Relaxed crystal structures

Ba2Ni2Ir (R-3m), relaxed in r2SCAN+rVV10:
{"group": "R-3m", "cell": {"a": 4.237, "c": 27.831}, "sites": [["Ba", "6c", 0, 0, 0.422], ["Ni", "6c", 0, 0, 0.3224], ["Ir", "3a", 0, 0, 0]]}

Ni2IrPt2 (C2/m), relaxed in r2SCAN+rVV10:
{"group": "I2/m", "cell": {"a": 5.981, "b": 3.769, "c": 5.875, "beta": 89.04}, "sites": [["Ir", "2a", 0, 0, 0], ["Pt", "4i", 0.2034, 0, 0.4082], ["Ni", "4i", 0.3978, 0, 0.8016]]}

CoNi2Pt2 (C2/m), relaxed in r2SCAN+rVV10:
{"group": "I2/m", "cell": {"a": 5.799, "b": 3.688, "c": 5.884, "beta": 90.57}, "sites": [["Co", "2a", 0, 0, 0], ["Pt", "4i", 0.2062, 0, 0.4077], ["Ni", "4i", 0.3944, 0, 0.8003]]}

Ni2Rh2Ir (C2/m), relaxed in r2SCAN+rVV10:
{"group": "I2/m", "cell": {"a": 5.881, "b": 3.68, "c": 5.771, "beta": 88.34}, "sites": [["Ir", "2a", 0, 0, 0], ["Rh", "4i", 0.2004, 0, 0.4044], ["Ni", "4i", 0.3962, 0, 0.8009]]}

Ni2Rh2Ir (C2/m), relaxed in LDA:
{"group": "I2/m", "cell": {"a": 5.824, "b": 3.642, "c": 5.725, "beta": 88.3}, "sites": [["Ir", "2a", 0, 0, 0], ["Rh", "4i", 0.1999, 0, 0.4043], ["Ni", "4i", 0.3967, 0, 0.8006]]}

Ni2RhIr2 (C2/m), relaxed in r2SCAN+rVV10:
{"group": "I2/m", "cell": {"a": 5.889, "b": 3.682, "c": 5.805, "beta": 88.89}, "sites": [["Rh", "2a", 0, 0, 0], ["Ir", "4i", 0.1968, 0, 0.4039], ["Ni", "4i", 0.3995, 0, 0.8019]]}

Ni2RuIr2 (C2/m), relaxed in r2SCAN+rVV10:
{"group": "I2/m", "cell": {"a": 5.877, "b": 3.676, "c": 5.81, "beta": 88.42}, "sites": [["Ru", "2a", 0, 0, 0], ["Ir", "4i", 0.1992, 0, 0.4041], ["Ni", "4i", 0.3969, 0, 0.7991]]}

Ni2RhIr2 (Cmcm), relaxed in r2SCAN+rVV10:
{"group": "Cmcm", "cell": {"a": 3.674, "b": 18.756, "c": 3.642}, "sites": [["Ni", "4c", 0, 0.0505, 0.25], ["Rh", "4c", 0, 0.249, 0.25], ["Ir", "4c", 0, 0.4506, 0.25], ["Ni", "4c", 0, 0.6478, 0.25], ["Ir", "4c", 0, 0.8516, 0.25]]}

Ni2RhIr2 (Cm), relaxed in r2SCAN+rVV10:
{"group": "Im", "cell": {"a": 5.89, "b": 3.689, "c": 5.784, "beta": 88.29}, "sites": [["Ir", "2a", 0, 0, 0], ["Rh", "2a", 0.1964, 0, 0.4089], ["Ir", "2a", 0.7974, 0, 0.5998], ["Ni", "2a", 0.3975, 0, 0.8058], ["Ni", "2a", 0.6004, 0, 0.2027]]}

Ni2Ir2Cu (C2/m), relaxed in r2SCAN+rVV10:
{"group": "I2/m", "cell": {"a": 5.778, "b": 3.639, "c": 5.804, "beta": 91.1}, "sites": [["Cu", "2a", 0, 0, 0], ["Ir", "4i", 0.1942, 0, 0.4005], ["Ni", "4i", 0.3973, 0, 0.7964]]}

Ni2RhIr2 (C2/m), relaxed in r2SCAN+rVV10:
{"group": "C2/m", "cell": {"a": 8.612, "b": 2.662, "c": 6.386, "beta": 119.91}, "sites": [["Rh", "2a", 0, 0, 0], ["Ni", "4i", 0.7994, 0, 0.195], ["Ir", "4i", 0.5996, 0, 0.4023]]}
